Relaxed point defects in LiBiO3 (R-3)

Each is one defect in a periodic cell, named by the atoms that it adds and removes. Nearby atoms may have rearranged, and its site needn't be the most stable one. Unless it was free, the lattice is the bulk crystal's, which may come from another functional.

One Bi vacancy (Bi11Li12O36, charge -4, atomic moments summing to 0.8 μB), loosely relaxed in r2SCAN:
59
Lattice="-2.7289 7.8776 -4.8209 -5.4578 6.3021 4.8209 5.4578 6.3021 4.8209" pbc="T T T"
Bi -0.257 9.231 -2.206
O -0.894 4.634 -1.277
O -0.843 11.083 -1.266
O -0.98 7.73 -1.104
O -3.498 9.424 -1.085
Li 0.092 6.265 -0.504
Li -2.759 11.083 -0.493
Li -2.706 7.868 -0.197
Li 0.024 3.069 0.473
Li -5.455 12.67 0.504
Li -0.004 12.658 0.505
O 1.2 1.635 1.035
O -7.3 12.329 1.01
O 0.725 14.339 1.038
O -1.874 3.015 1.194
O 0.882 4.897 1.201
O -1.672 6.171 1.242
O -4.402 11.026 1.249
O 1.032 11.065 1.222
O -4.554 14.307 1.223
O -4.779 7.769 1.275
O 0.841 7.783 1.302
O -1.772 9.682 1.259
O -1.967 12.553 1.256
O -1.629 15.766 1.263
Bi -2.749 4.615 2.2
Bi 2.726 4.62 2.209
Bi -5.553 9.509 2.173
Bi 0.081 9.516 2.25
Bi -2.711 14.301 2.241
Bi -0.023 6.298 2.593
Bi -2.724 11.063 2.595
Bi 2.686 11.406 2.614
Bi 0.318 15.56 2.598
O -3.84 9.545 3.536
O -0.693 17.287 3.514
O -1.071 4.774 3.584
O -3.577 6.093 3.576
O 1.822 6.074 3.564
O -0.752 8.009 3.585
O 4.648 8.039 3.61
O 1.725 9.658 3.557
O -0.907 10.867 3.64
O -3.467 12.742 3.609
O -1.063 14.246 3.613
O -3.736 15.601 3.565
O 1.742 12.748 3.744
Li -0.059 12.57 4.418
Li -2.64 17.291 4.418
Li 2.745 7.855 4.482
Li -2.789 7.951 4.454
Li -2.713 14.178 5.339
Li -0.03 9.425 5.385
O -1.924 9.276 6.081
O 0.806 11.153 6.147
O -1.676 12.527 6.121
O -1.952 15.96 6.076
Bi -0.015 12.619 7.524
O -1.096 11.062 8.433

One interstitial O atom (Bi12Li12O37, charge -2), loosely relaxed in r2SCAN:
61
Lattice="-2.7289 7.8776 -4.8209 -5.4578 6.3021 4.8209 5.4578 6.3021 4.8209" pbc="T T T"
O -2.013 6.193 -3.584
O -1.756 9.373 -3.547
Bi -2.844 7.845 -2.607
O -0.775 11.116 -1.306
O -0.973 4.492 -1.224
O -1.212 7.873 -1.185
O -3.618 9.251 -1.169
O -5.985 11.316 -1.023
Li -2.644 11.018 -0.437
Li -0.028 6.248 -0.229
Li -0.076 12.624 0.318
Li -2.666 7.877 0.519
Li -5.504 12.548 0.521
Li -0.034 3.192 0.577
O -1.925 9.72 1.117
O -4.65 7.784 1.222
O 1.018 10.953 1.163
O -1.955 12.474 1.219
O -1.942 3.01 1.303
O 0.857 4.916 1.281
O -1.501 6.229 1.276
O 0.836 7.716 1.334
O -4.444 10.966 1.278
O -4.714 14.273 1.259
O 0.746 14.418 1.268
Bi -2.728 14.299 2.001
Bi -0.092 9.443 2.106
O -1.947 16.316 2.115
Bi -2.595 4.787 2.243
Bi -5.477 9.421 2.241
Bi 2.665 10.972 2.543
Bi -2.766 11.089 2.609
Bi -5.54 15.647 2.653
Bi -0.03 15.842 2.777
Bi 0.152 6.386 2.933
O -1.131 8.064 3.268
O 2.201 6.012 3.428
O 1.584 9.461 3.523
O -0.896 10.855 3.527
O 1.842 12.648 3.532
O -3.513 12.78 3.528
O -1.099 14.182 3.51
O -0.958 4.771 3.638
O -3.592 6.19 3.556
O -3.839 9.553 3.623
O -3.771 15.404 3.672
Li -2.652 17.156 3.924
Li -2.781 7.926 4.344
Li -0.095 12.565 4.251
Li 2.769 7.706 4.361
O 0.614 7.127 4.908
Li -2.786 14.089 5.121
Li 0.21 9.299 5.27
O -1.544 12.453 5.881
O -1.97 9.158 5.985
O 1.036 11.197 6.005
O -1.842 15.887 6.012
Bi -2.674 10.923 6.838
Bi 0.044 12.533 7.342
O -0.957 10.924 8.218
O -0.785 14.193 8.361

One interstitial O atom (Bi12Li12O37, charge -1, atomic moments summing to 0.9 μB), loosely relaxed in r2SCAN:
61
Lattice="-2.7289 7.8776 -4.8209 -5.4578 6.3021 4.8209 5.4578 6.3021 4.8209" pbc="T T T"
O -2 6.199 -3.584
O -1.716 9.374 -3.554
Bi -2.81 7.861 -2.607
O -0.771 11.128 -1.298
O -0.964 4.509 -1.232
O -1.176 7.893 -1.188
O -3.638 9.272 -1.201
O -6.084 11.266 -1.108
Li -2.678 11.004 -0.414
Li -0.06 6.257 -0.298
Li -0.066 12.604 0.361
Li -0.013 3.158 0.523
Li -2.707 7.875 0.486
Li -5.521 12.543 0.494
O -4.68 7.778 1.219
O -1.934 9.629 1.201
O 1.005 10.974 1.19
O 0.793 14.413 1.234
O -1.932 3.044 1.266
O 0.837 4.907 1.266
O -1.534 6.278 1.304
O 0.813 7.735 1.31
O -4.437 10.956 1.28
O -1.973 12.394 1.261
O -4.669 14.285 1.252
O -1.96 16.247 1.85
Bi -0.072 9.449 2.137
Bi -2.736 14.203 2.087
Bi -2.63 4.79 2.225
Bi -5.501 9.425 2.221
Bi 2.669 10.995 2.554
Bi -2.78 11.03 2.653
Bi -5.512 15.67 2.652
Bi -0.034 15.834 2.677
Bi 0.125 6.354 2.83
O 2.146 6.053 3.404
O -0.936 8.052 3.481
O 1.589 9.487 3.546
O 1.868 12.679 3.548
O -1.092 14.217 3.501
O -3.604 6.168 3.566
O -3.864 9.51 3.636
O -0.901 10.832 3.578
O -3.52 12.743 3.572
O -0.993 4.795 3.65
O -3.713 15.443 3.656
Li -2.68 17.199 3.944
Li 2.805 7.753 4.337
Li -0.069 12.584 4.267
Li -2.765 7.892 4.36
O 0.904 6.902 5.03
Li 0.108 9.526 5.189
Li -2.794 14.121 5.184
O -1.579 12.468 5.906
O -1.984 9.181 5.972
O 1.006 11.231 5.998
O -1.875 15.887 6.027
Bi -2.692 10.924 6.837
Bi 0.022 12.55 7.361
O -0.996 10.941 8.223
O -0.794 14.212 8.372

One interstitial Bi atom (Bi13Li12O36, charge +5), loosely relaxed in r2SCAN:
61
Lattice="-2.7289 7.8776 -4.8209 -5.4578 6.3021 4.8209 5.4578 6.3021 4.8209" pbc="T T T"
O -1.794 9.47 -3.524
Bi -2.762 7.703 -2.634
Bi -2.729 11.015 -2.417
O -0.817 4.557 -1.401
O -1.14 7.947 -1.26
O -3.6 9.441 -1.297
O -0.942 11.056 -1.266
Li -0.109 6.304 -0.59
Li -0.136 3.17 -0.26
Li -2.614 11.039 0.248
Li -2.626 7.869 0.584
Li -5.49 12.564 0.563
Li 0.012 12.647 0.603
O -4.622 7.736 1.136
O 0.734 7.809 1.211
O 1.059 10.996 1.23
O -7.408 12.433 1.168
O -4.595 14.29 1.218
O -1.68 15.624 1.186
O -1.784 3.107 1.254
O 0.871 4.714 1.285
O -1.591 6.21 1.259
O -4.273 11.071 1.269
O 0.876 14.403 1.256
O -1.922 9.615 1.382
O -1.864 12.376 1.412
Bi -5.429 9.487 1.92
Bi -2.837 4.821 2.169
Bi -0.029 9.528 2.226
Bi -2.734 14.064 2.199
Bi 0.031 6.455 2.633
Bi 2.744 10.93 2.584
Bi -0.148 15.692 2.608
Bi -5.349 15.637 2.651
Bi -2.762 10.979 2.891
O -0.924 4.68 3.523
O -3.923 9.4 3.548
O -0.714 17.474 3.522
O 1.856 6.059 3.55
O -3.593 6.171 3.603
O -0.789 8.027 3.643
O 1.658 9.461 3.577
O 1.985 12.648 3.6
O -1.094 14.194 3.623
O -3.537 15.548 3.588
O -0.876 10.792 3.749
O -3.564 12.729 3.683
Li 2.715 7.814 4.202
Li -2.707 7.904 4.264
Li 0.024 12.554 4.388
Li -2.696 17.366 4.38
Li -0.034 9.4 5.248
Li -2.759 14.209 5.249
O -1.86 15.968 5.885
O -1.631 12.577 6.009
O -2.014 9.286 6.113
O 0.808 11.22 6.052
Bi -2.576 11.077 7.016
Bi 0.002 12.704 7.44
O -0.866 14.396 8.226
O -1.05 11.141 8.446

One interstitial Bi atom (Bi13Li12O36, charge +3), loosely relaxed in r2SCAN:
61
Lattice="-2.7289 7.8776 -4.8209 -5.4578 6.3021 4.8209 5.4578 6.3021 4.8209" pbc="T T T"
O -1.553 9.067 -3.652
O -1.944 6.072 -3.476
Bi -2.765 7.739 -2.532
O -3.589 9.329 -1.337
O -0.885 11.037 -1.34
O -0.856 4.463 -1.213
O -1.142 7.978 -1.192
O -3.827 12.509 -1.24
Li -2.744 10.958 -0.488
Li -0.563 6.848 0.041
Bi -0.089 2.911 0.528
Li 0.05 12.616 0.532
Li -2.848 7.787 0.624
Li -5.483 12.57 0.56
O -1.836 9.464 1.232
O -4.33 10.949 1.173
O -1.899 12.44 1.173
O 0.908 14.366 1.239
O 0.9 4.927 1.261
O 0.728 7.62 1.288
O -4.693 7.688 1.258
O 1.074 10.893 1.261
O -4.556 14.257 1.257
O -1.657 15.616 1.252
O -1.695 6.193 1.376
Bi -5.467 9.44 2.018
Bi 0.034 9.352 2.217
Bi -2.708 14.09 2.201
Bi -2.84 4.698 2.314
Bi 2.764 4.659 2.273
Bi -2.611 10.954 2.501
Bi -5.408 15.666 2.637
Bi 2.689 10.932 2.679
Bi -0.063 15.68 2.682
Bi -0.029 6.227 2.786
O 4.637 8.021 3.553
O 1.655 9.399 3.621
O -3.917 9.614 3.586
O -0.845 10.755 3.579
O -3.377 12.594 3.57
O -1.075 14.132 3.62
O -3.591 15.466 3.625
O 1.842 6.022 3.658
O -3.659 6.116 3.662
O -0.765 7.95 3.671
O 1.945 12.626 3.694
O -0.804 17.373 3.667
O -3.824 18.914 3.679
Li -4.643 11.506 4.21
Li -2.621 7.747 4.403
Li 2.517 7.761 4.4
Li -0.032 12.478 4.405
Li -2.751 17.229 4.44
Li -0.032 9.384 5.311
Li -2.753 14.072 5.294
O -2.009 9.273 6.044
O 3.243 9.318 6.034
O 0.807 11.166 6.121
O -1.681 12.507 6.121
O -1.907 15.872 6.054
Bi -0.049 12.561 7.498

One interstitial Bi atom (Bi13Li12O36, charge +4, atomic moments summing to 0.9 μB), loosely relaxed in r2SCAN:
61
Lattice="-2.7289 7.8776 -4.8209 -5.4578 6.3021 4.8209 5.4578 6.3021 4.8209" pbc="T T T"
O -1.617 9.176 -3.643
O -1.929 6.084 -3.463
Bi -2.781 7.737 -2.525
O -3.614 9.256 -1.254
O -0.851 11.058 -1.293
O -0.847 4.438 -1.202
O -1.139 7.997 -1.227
O -3.842 12.515 -1.218
Li -2.747 10.939 -0.496
Li -0.574 6.895 0.041
Bi -0.087 2.933 0.423
Li 0.046 12.583 0.518
Li -2.87 7.796 0.605
Li -5.477 12.59 0.567
O -2.101 3.006 1.223
O 0.852 4.825 1.246
O -4.317 10.964 1.178
O -1.912 12.454 1.162
O 0.908 14.364 1.235
O -1.629 15.636 1.25
O 0.726 7.591 1.293
O -4.705 7.665 1.254
O -1.841 9.457 1.255
O 1.073 10.87 1.263
O -4.587 14.301 1.255
O -1.701 6.197 1.373
Bi -5.458 9.438 1.966
Bi 0.035 9.338 2.235
Bi -2.714 14.105 2.185
Bi -2.83 4.701 2.32
Bi 2.766 4.659 2.271
Bi -2.596 10.972 2.508
Bi 2.681 10.929 2.679
Bi -5.39 15.699 2.664
Bi -0.052 15.65 2.698
Bi -0.052 6.22 2.789
O 1.828 6.014 3.625
O 4.623 8.028 3.554
O 1.666 9.393 3.629
O -3.939 9.592 3.586
O -0.842 10.752 3.592
O -3.383 12.606 3.559
O -1.092 14.12 3.615
O -3.574 15.466 3.629
O -0.792 17.361 3.643
O -3.663 6.113 3.676
O -0.752 7.943 3.689
O 1.956 12.616 3.7
O -3.822 18.911 3.68
Li -4.655 11.55 4.203
Li 2.504 7.738 4.406
Li -2.603 7.75 4.416
Li -0.03 12.484 4.398
Li -2.743 17.234 4.421
Li -0.023 9.389 5.319
Li -2.752 14.082 5.278
O -2.009 9.278 6.046
O -1.905 15.887 6.041
O 0.824 11.151 6.123
O -1.682 12.506 6.125
Bi -0.044 12.546 7.503

O in place of one Li atom (Bi12Li11O37, charge +1), loosely relaxed in r2SCAN:
60
Lattice="-2.7289 7.8776 -4.8209 -5.4578 6.3021 4.8209 5.4578 6.3021 4.8209" pbc="T T T"
O -1.774 9.416 -3.461
Bi -2.702 7.793 -2.517
O -0.917 4.522 -1.185
O -1.037 7.914 -1.214
O -0.774 11.179 -1.223
O -3.685 9.215 -0.962
Li -0.062 6.317 -0.389
Li -2.633 11.166 -0.315
O -3.55 8.43 0.328
Li 0.031 3.143 0.535
Li -5.445 12.618 0.499
Li 0.001 12.562 0.481
O -4.811 7.977 0.791
O 0.904 4.884 1.234
O -1.554 6.152 1.221
O 0.811 7.733 1.244
O -1.75 9.829 1.198
O 1.102 10.929 1.199
O -1.952 12.52 1.238
O -4.663 14.38 1.208
O -1.715 15.689 1.19
O -1.891 2.96 1.315
O -4.355 11.053 1.281
O -7.386 12.468 1.261
O 0.903 14.365 1.332
Bi -2.658 4.718 2.202
Bi 2.736 4.718 2.19
Bi 0.008 9.428 2.176
Bi -5.461 9.557 2.211
Bi -2.817 14.165 2.16
Bi 0.028 6.293 2.641
Bi 2.7 10.985 2.609
Bi -0.136 15.737 2.588
Bi -5.498 15.771 2.644
Bi -2.672 11.042 2.664
O -3.775 9.451 3.523
O 1.856 12.632 3.542
O -1.059 4.789 3.643
O 1.903 6.134 3.58
O -3.559 6.181 3.554
O -0.781 7.988 3.568
O 1.654 9.468 3.588
O -0.838 10.816 3.645
O -3.506 12.715 3.612
O -1.152 14.215 3.556
O -3.625 15.574 3.566
O -0.794 17.457 3.578
O -3.816 18.907 3.635
Li -2.667 7.889 4.327
Li 2.717 7.869 4.296
Li -0.036 12.525 4.322
Li -2.77 17.263 4.396
Li -0.045 9.439 5.227
Li -2.731 14.171 5.26
O -1.977 9.322 6.044
O -1.849 15.923 6.042
O 0.924 11.222 6.068
O -1.553 12.535 6.072
Bi 0.016 12.482 7.52
O -0.705 14.264 8.3

O in place of one Li atom (Bi12Li11O37, charge +3), loosely relaxed in r2SCAN:
60
Lattice="-2.7289 7.8776 -4.8209 -5.4578 6.3021 4.8209 5.4578 6.3021 4.8209" pbc="T T T"
O -1.727 9.429 -3.517
Bi -2.625 7.763 -2.679
O -1.078 7.935 -1.252
O -0.773 11.179 -1.223
O -0.998 4.575 -1.129
O -3.629 9.229 -0.832
Li -0.117 6.367 -0.361
Li -2.565 11.291 -0.312
O -3.399 8.359 0.188
Li -5.433 12.6 0.437
Li -0.004 12.565 0.455
Li 0.029 3.159 0.612
O -4.494 8.062 0.852
O 0.901 4.887 1.24
O -1.558 6.19 1.236
O 0.785 7.724 1.224
O -1.893 9.76 1.194
O 1.035 10.922 1.218
O -7.405 12.372 1.206
O -4.666 14.364 1.225
O -1.719 15.65 1.163
O -1.887 2.96 1.316
O -4.392 11.038 1.305
O -1.964 12.483 1.264
O 0.936 14.396 1.339
Bi -2.644 4.731 2.19
Bi 2.74 4.723 2.177
Bi -0.041 9.387 2.159
Bi -2.82 14.159 2.169
Bi -5.52 9.619 2.324
Bi 2.628 10.974 2.635
Bi -0.168 15.747 2.553
Bi -5.473 15.791 2.647
Bi 0.028 6.282 2.655
Bi -2.714 11.062 2.705
O 1.868 12.724 3.503
O -1.058 4.775 3.645
O -3.566 6.142 3.584
O 1.907 6.128 3.58
O -0.803 7.981 3.568
O -3.806 9.472 3.564
O 1.596 9.458 3.593
O -0.866 10.794 3.598
O -3.519 12.735 3.638
O -1.111 14.214 3.571
O -3.603 15.569 3.573
O -0.8 17.461 3.556
O -3.828 18.892 3.645
Li 2.687 7.865 4.275
Li -0.077 12.484 4.289
Li -2.687 7.854 4.354
Li -2.749 17.277 4.384
Li -0.042 9.403 5.206
Li -2.722 14.166 5.281
O -1.964 9.33 6.047
O 0.951 11.268 6.03
O -1.52 12.537 6.065
O -1.848 15.899 6.09
Bi 0.021 12.443 7.539
O -0.682 14.251 8.278

O in place of one Li atom (Bi12Li11O37, charge -1), loosely relaxed in r2SCAN:
60
Lattice="-2.7289 7.8776 -4.8209 -5.4578 6.3021 4.8209 5.4578 6.3021 4.8209" pbc="T T T"
O -1.982 6.266 -3.543
O -1.712 9.369 -3.546
Bi -2.762 7.889 -2.428
O -0.932 4.603 -1.273
O -0.768 11.145 -1.284
O -1.009 7.941 -1.224
O -3.66 9.397 -1.232
Li -0.095 6.327 -0.423
Li -2.718 10.992 -0.428
Li -5.464 12.666 0.443
Li -0.038 3.064 0.504
Li 0.034 12.626 0.463
O -4.718 7.707 1.125
O -3.365 7.656 1.074
O -1.993 3.05 1.183
O 0.931 4.855 1.218
O -1.457 6.077 1.158
O 0.813 7.731 1.235
O -1.795 9.814 1.162
O 1.041 10.951 1.169
O -4.567 14.363 1.197
O -1.667 15.721 1.201
O -4.362 11.084 1.256
O -1.902 12.547 1.253
O 0.895 14.357 1.289
Bi -0.028 9.423 2.144
Bi 2.76 4.709 2.167
Bi -2.721 4.776 2.154
Bi -5.492 9.547 2.196
Bi -2.728 14.2 2.194
Bi 0.04 6.253 2.625
Bi 2.667 11.043 2.555
Bi -2.7 11.057 2.62
Bi -5.468 15.751 2.565
Bi -0.022 15.799 2.59
O -0.793 7.963 3.527
O -3.777 9.505 3.55
O 1.619 9.508 3.546
O -1.078 4.766 3.595
O 1.901 6.126 3.576
O -3.536 6.158 3.605
O 4.637 8.053 3.641
O -0.865 10.814 3.614
O 1.828 12.64 3.565
O -3.481 12.743 3.605
O -1.091 14.288 3.598
O -3.619 15.6 3.555
O -0.8 17.493 3.552
O -3.829 18.914 3.641
Li -2.668 7.904 4.244
Li 2.697 7.955 4.343
Li -2.739 17.253 4.331
Li -0.04 12.488 4.407
Li 0.022 9.492 5.247
Li -2.745 14.169 5.277
O -1.912 9.327 6.018
O -1.918 15.964 5.994
O 0.84 11.217 6.111
O -1.612 12.563 6.088
Bi -0.022 12.593 7.606

O in place of one Li atom (Bi12Li11O37, charge -3, atomic moments summing to 1.7 μB), loosely relaxed in r2SCAN:
60
Lattice="-2.7289 7.8776 -4.8209 -5.4578 6.3021 4.8209 5.4578 6.3021 4.8209" pbc="T T T"
O -2.026 6.283 -3.59
O -1.726 9.345 -3.59
Bi -2.751 7.877 -2.436
O -0.887 4.63 -1.442
O -0.986 7.922 -1.262
O -0.828 11.138 -1.345
O -3.647 9.357 -1.198
Li -0.072 6.265 -0.517
Li -2.748 11.026 -0.373
Li -0.038 3.1 0.22
Li -5.408 12.739 0.422
Li 0.031 12.645 0.46
O -4.519 7.394 1.05
O -1.398 5.951 1.073
O -3.231 7.541 1.134
O -1.978 3.029 1.206
O 1.028 4.882 1.15
O 0.798 7.767 1.22
O -1.825 9.818 1.186
O -4.262 11.295 1.233
O -4.533 14.379 1.202
O -1.667 15.719 1.231
O 0.932 11.036 1.257
O 0.9 14.353 1.298
O -1.808 12.582 1.354
Bi -5.517 9.539 1.9
Bi -2.706 4.756 2.186
Bi -0.053 9.446 2.17
Bi -2.722 14.204 2.244
Bi 2.659 11.021 2.546
Bi -5.482 15.767 2.525
Bi 0.076 6.227 2.553
Bi -0.007 15.79 2.598
Bi -2.751 11.069 2.663
O -0.964 4.711 3.532
O -0.791 7.921 3.483
O -3.795 9.498 3.511
O -3.652 15.627 3.547
O 1.908 6.144 3.557
O 4.542 8.207 3.612
O 1.579 9.52 3.583
O 1.845 12.631 3.572
O -0.736 17.451 3.629
O -3.316 6.121 3.671
O -0.907 10.792 3.663
O -3.469 12.792 3.672
O -1.079 14.332 3.657
O -3.898 18.819 3.701
Li -2.636 7.943 4.192
Li 2.715 7.995 4.314
Li -2.767 17.233 4.37
Li -0.004 12.369 4.553
Li 0.078 9.488 5.285
Li -2.764 14.148 5.324
O -2.152 16.004 5.911
O -1.894 9.316 5.995
O -1.551 12.577 6.117
O 0.871 11.101 6.18
Bi -2.627 11.03 6.981
Bi -0.007 12.648 7.848

O in place of one Li atom (Bi12Li11O37, charge +2, atomic moments summing to 0.9 μB), loosely relaxed in r2SCAN:
60
Lattice="-2.7289 7.8776 -4.8209 -5.4578 6.3021 4.8209 5.4578 6.3021 4.8209" pbc="T T T"
O -1.75 9.424 -3.485
Bi -2.647 7.762 -2.62
O -1.06 7.922 -1.234
O -0.772 11.184 -1.221
O -0.977 4.561 -1.138
O -3.657 9.202 -0.876
Li -0.088 6.347 -0.368
Li -2.584 11.241 -0.296
O -3.502 8.345 0.22
Li -5.435 12.606 0.468
Li 0.003 12.564 0.466
Li 0.028 3.154 0.591
O -4.671 8.034 0.786
O 0.904 4.889 1.237
O -1.561 6.175 1.236
O 0.789 7.727 1.228
O -1.846 9.792 1.211
O 1.069 10.911 1.195
O -7.386 12.401 1.219
O -4.668 14.375 1.223
O -1.719 15.673 1.176
O -1.887 2.959 1.318
O -4.377 11.054 1.306
O -1.956 12.51 1.253
O 0.933 14.389 1.335
Bi -2.653 4.722 2.198
Bi 2.741 4.724 2.183
Bi -0.037 9.402 2.153
Bi -2.817 14.162 2.167
Bi -5.491 9.618 2.297
Bi 0.032 6.29 2.649
Bi 2.657 10.965 2.616
Bi -0.154 15.738 2.569
Bi -2.688 11.063 2.691
Bi -5.487 15.785 2.654
O 1.862 12.674 3.497
O -1.052 4.778 3.641
O 1.909 6.134 3.576
O -3.562 6.165 3.572
O -0.797 7.982 3.568
O -3.793 9.476 3.563
O 1.613 9.454 3.58
O -0.843 10.803 3.624
O -3.509 12.73 3.634
O -1.13 14.213 3.558
O -3.612 15.575 3.573
O -0.791 17.458 3.567
O -3.82 18.906 3.642
Li -2.669 7.871 4.347
Li 2.693 7.873 4.278
Li -0.053 12.493 4.297
Li -2.765 17.273 4.388
Li -0.036 9.43 5.212
Li -2.722 14.165 5.265
O 0.942 11.248 6.048
O -1.97 9.326 6.05
O -1.529 12.535 6.065
O -1.831 15.9 6.076
Bi 0.021 12.464 7.527
O -0.684 14.263 8.281

O in place of one Li atom (Bi12Li11O37, charge -2, atomic moments summing to 0.9 μB), loosely relaxed in r2SCAN:
60
Lattice="-2.7289 7.8776 -4.8209 -5.4578 6.3021 4.8209 5.4578 6.3021 4.8209" pbc="T T T"
O -1.986 6.277 -3.552
O -1.718 9.378 -3.545
Bi -2.743 7.879 -2.427
O -0.902 4.541 -1.379
O -0.775 11.168 -1.287
O -0.988 7.925 -1.234
O -3.656 9.367 -1.194
Li -0.064 6.243 -0.5
Li -2.76 11.04 -0.353
Li -0.005 3.077 0.266
Li 0.02 12.648 0.478
Li -5.449 12.744 0.461
O -4.533 7.425 1.045
O -1.408 5.951 1.093
O -3.224 7.515 1.116
O -1.968 3.012 1.192
O 0.995 4.884 1.181
O 0.789 7.766 1.223
O -1.83 9.825 1.191
O 0.956 11.033 1.241
O -4.272 11.306 1.246
O -4.559 14.398 1.199
O -1.667 15.717 1.227
O -1.828 12.581 1.338
O 0.902 14.34 1.307
Bi -5.477 9.57 1.894
Bi -2.682 4.729 2.182
Bi 2.802 4.723 2.169
Bi -0.05 9.457 2.163
Bi -2.739 14.205 2.225
Bi 0.065 6.264 2.577
Bi 2.67 11.013 2.554
Bi -5.483 15.767 2.562
Bi -0.008 15.769 2.594
Bi -2.738 11.08 2.673
O -0.815 7.943 3.494
O -3.785 9.517 3.525
O -1.023 4.781 3.584
O -3.493 6.131 3.625
O 1.915 6.141 3.561
O 4.67 7.997 3.615
O 1.591 9.496 3.573
O 1.848 12.625 3.569
O -1.091 14.316 3.646
O -3.639 15.627 3.554
O -0.739 17.46 3.604
O -0.887 10.807 3.655
O -3.472 12.797 3.668
O -3.81 18.902 3.653
Li -2.682 7.953 4.219
Li 2.751 7.941 4.321
Li -0.02 12.438 4.419
Li -2.745 17.248 4.38
Li 0.043 9.462 5.25
Li -2.777 14.194 5.283
O -2.119 16.009 5.916
O -1.898 9.331 6.024
O -1.554 12.567 6.092
O 0.864 11.119 6.177
Bi 0.015 12.589 7.637

O in place of one Bi atom (Bi11Li12O37, charge +1), loosely relaxed in r2SCAN:
60
Lattice="-2.7289 7.8776 -4.8209 -5.4578 6.3021 4.8209 5.4578 6.3021 4.8209" pbc="T T T"
O -1.637 8.898 -3.445
O -1.962 7.736 -2.637
O -1.053 7.841 -1.372
O -0.749 11.093 -1.301
O -0.937 4.576 -1.141
O -3.323 9.405 -0.896
Li 0.146 6.122 -0.419
Li -2.609 11.134 -0.421
Li -2.845 7.807 0.187
Li -0.216 3.36 0.378
Li -0.07 12.542 0.422
Li -5.163 12.727 0.471
O -1.381 15.291 0.977
O -0.072 14.631 1.108
O 0.83 4.889 1.194
O -1.715 6.163 1.222
O 0.731 7.756 1.164
O -1.815 9.597 1.227
O 1.089 11.073 1.244
O -1.88 2.968 1.347
O -4.785 7.821 1.259
O -4.436 11.039 1.347
O -1.928 12.379 1.271
O -4.399 14.393 1.265
O -7.089 12.847 1.493
Bi 2.698 4.76 2.145
Bi -2.787 4.643 2.227
Bi -5.568 9.514 2.231
Bi 0.048 9.477 2.16
Bi -2.577 14.079 2.3
Bi -0.079 6.296 2.589
Bi -2.735 10.925 2.641
Bi -5.307 15.773 2.592
Bi 2.622 11.251 2.788
Bi 0.431 15.705 2.935
O 1.793 6.1 3.509
O -0.765 8.017 3.55
O -1.119 4.786 3.626
O -3.608 6.114 3.584
O 4.602 8.023 3.61
O -3.877 9.461 3.614
O 1.634 9.558 3.595
O -0.881 10.818 3.608
O -3.513 15.562 3.617
O -0.789 17.307 3.556
O -3.415 12.668 3.65
O 1.752 12.804 3.688
O -0.984 14.301 3.691
Li -2.68 7.867 4.137
Li 2.717 8.011 4.278
Li -0.057 12.57 4.411
Li -2.691 17.2 4.369
Li -0.145 9.686 5.106
Li -2.774 14.198 5.351
O -2.022 9.334 5.97
O -1.655 12.574 6.045
O 0.809 11.169 6.113
O -1.945 16.221 6.114
Bi -0.02 12.64 7.479
O -1.128 11.101 8.407

O in place of one Bi atom (Bi11Li12O37, charge +3), loosely relaxed in r2SCAN:
60
Lattice="-2.7289 7.8776 -4.8209 -5.4578 6.3021 4.8209 5.4578 6.3021 4.8209" pbc="T T T"
O -1.806 8.9 -3.381
O -2.075 6.56 -3.262
O -2.687 7.846 -2.86
O -0.753 11.114 -1.272
O -1.007 4.612 -1.18
O -3.833 12.64 -1.151
O -3.594 9.337 -0.899
Li 0.143 6.039 -0.44
O -0.464 7.98 -0.381
Li -2.728 10.998 -0.418
Li -0.128 3.175 0.327
Li -0.137 12.443 0.318
Li -2.968 8.027 0.443
Li -5.274 12.728 0.429
O 0.503 8.063 0.679
O 0.871 4.956 1.167
O -1.951 12.46 1.225
O -1.295 15.559 1.153
O -1.826 3.001 1.258
O -1.6 6.24 1.309
O -4.822 7.839 1.273
O -2.011 9.674 1.255
O -4.516 11.134 1.317
O -4.531 14.345 1.274
O 1.512 14.264 1.309
O 0.957 11.183 1.365
Bi -2.58 14.223 2.144
Bi -2.682 4.669 2.186
Bi -5.594 9.577 2.163
Bi -0.146 9.567 2.159
Bi -2.852 11.093 2.649
Bi 0.004 6.184 2.694
Bi -5.409 15.643 2.733
Bi 0.281 15.71 2.726
Bi 2.567 11.111 2.756
O 1.577 9.361 3.403
O -3.662 6.107 3.467
O 1.932 6.088 3.48
O -0.697 7.963 3.513
O -3.442 15.678 3.469
O -0.807 17.424 3.452
O 4.535 8.102 3.588
O -3.964 9.566 3.591
O -3.439 12.832 3.615
O -0.998 14.241 3.573
O -1.023 10.787 3.654
Li -2.667 7.963 4.248
Li -2.617 17.283 4.228
Li 2.64 7.928 4.295
Li -0.419 12.577 4.374
O 1.597 12.193 4.47
Li 0.17 9.182 5.069
Li -2.649 14.325 5.066
O 1.165 11.296 5.516
O -2.161 9.141 5.953
O -1.628 12.53 6
O -1.963 16.233 6.018
Bi -2.696 10.932 6.876
Bi -0.1 12.745 7.511
O -0.979 10.981 8.199
